Relaxed point defects in BaO (Fm-3m)

Each is one defect in a periodic cell, named by the atoms that it adds and removes. Nearby atoms may have rearranged, and its site needn't be the most stable one. Unless it was free, the lattice is the bulk crystal's, which may come from another functional.

O in place of one Ba atom (Ba26O28, charge -1, atomic moments summing to 0.9 μB), loosely relaxed in r2SCAN:
54
Lattice="-8.316 0 8.316 0 8.316 8.316 -8.316 8.316 0" pbc="T T T"
Ba -5.6 5.612 0.026
Ba -5.598 8.303 2.734
O -2.77 2.762 2.806
O -5.551 5.525 2.806
Ba -2.776 5.538 2.783
Ba -8.322 5.593 2.753
Ba -8.323 11.012 2.751
O -8.314 8.3 3.024
Ba -8.323 2.72 5.606
O -5.556 2.754 5.572
Ba -11.099 5.532 5.575
O -8.32 5.494 5.562
Ba -5.544 5.532 5.573
O -2.77 5.531 5.57
O -11.13 8.301 5.559
Ba -8.326 8.304 5.561
O -5.505 8.3 5.557
Ba -2.718 8.301 5.647
Ba -11.1 11.07 5.577
O -8.321 11.111 5.561
Ba -5.545 11.07 5.573
Ba -8.322 13.885 5.606
Ba -13.926 8.301 5.66
O -11.099 5.51 8.338
O -5.532 5.509 8.338
Ba -8.321 5.573 8.329
Ba -11.089 8.302 8.33
O -8.31 8.3 8.31
Ba -5.548 8.304 8.32
Ba -13.912 10.995 8.344
Ba -8.319 11.033 8.329
Ba -2.724 10.988 8.343
O -11.1 11.092 8.338
O -5.533 11.095 8.338
Ba -11.037 13.933 8.341
O -8.315 3.081 8.352
O -13.602 8.303 8.375
O -3.03 8.3 8.384
O -8.318 13.523 8.354
Ba -8.322 8.303 10.948
O -8.317 5.532 11.121
O -11.082 8.3 11.129
O -5.551 8.3 11.134
O -13.867 11.077 11.122
Ba -11.092 11.065 11.1
O -8.318 11.069 11.116
Ba -5.551 11.06 11.1
O -11.085 13.84 11.122
Ba -13.866 13.859 11.097
Ba -11.048 16.618 11.052
O -8.318 8.303 13.405
O -11.086 11.07 13.887
O -13.87 13.847 13.888
O -8.328 8.297 14.882

One interstitial K atom (Ba27KO27, charge +1), loosely relaxed in r2SCAN:
55
Lattice="-8.316 0 8.316 0 8.316 8.316 -8.316 8.316 0" pbc="T T T"
Ba -5.542 5.542 0.003
Ba -5.521 2.787 2.787
O -2.771 2.759 2.769
Ba -0.007 2.766 2.768
O -5.549 5.54 2.776
Ba -2.789 5.519 2.788
O -8.314 8.311 2.787
Ba -5.543 8.312 2.768
O -5.552 2.768 5.541
Ba -2.787 2.79 5.529
Ba -5.522 5.525 5.532
O -2.773 5.55 5.548
Ba -8.32 8.313 5.526
O -8.28 5.57 5.569
Ba -13.859 8.315 5.55
O -11.06 8.34 5.568
O -5.572 8.284 5.571
Ba -2.768 8.319 5.551
O -8.337 11.056 5.574
Ba -8.323 13.855 5.551
Ba -10.835 5.781 5.789
Ba -5.779 10.841 5.79
O -8.313 2.783 8.315
Ba -5.548 2.763 8.309
Ba -8.321 5.521 8.312
O -11.06 5.568 8.343
O -5.57 5.567 8.289
O -13.851 8.311 8.316
Ba -11.107 8.315 8.316
O -8.308 8.312 8.317
Ba -5.516 8.313 8.317
O -2.783 8.314 8.316
Ba -0.005 8.316 8.318
O -11.064 11.059 8.292
Ba -8.325 11.108 8.321
O -5.575 11.057 8.347
Ba -2.766 11.08 8.315
Ba -11.077 13.863 8.323
O -8.308 13.85 8.314
Ba -5.788 5.796 10.84
Ba -10.833 10.847 10.849
O -13.92 11.024 11.022
O -11.027 13.911 11.031
O -8.339 5.573 11.062
O -11.059 8.287 11.065
Ba -8.322 8.322 11.108
O -5.572 8.347 11.063
O -8.277 11.057 11.063
Ba -8.33 13.855 11.079
Ba -11.085 16.621 11.079
K -12.482 12.477 12.474
O -8.313 8.311 13.848
O -11.033 11.03 13.92
Ba -8.325 11.082 13.865
O -13.927 13.92 13.924
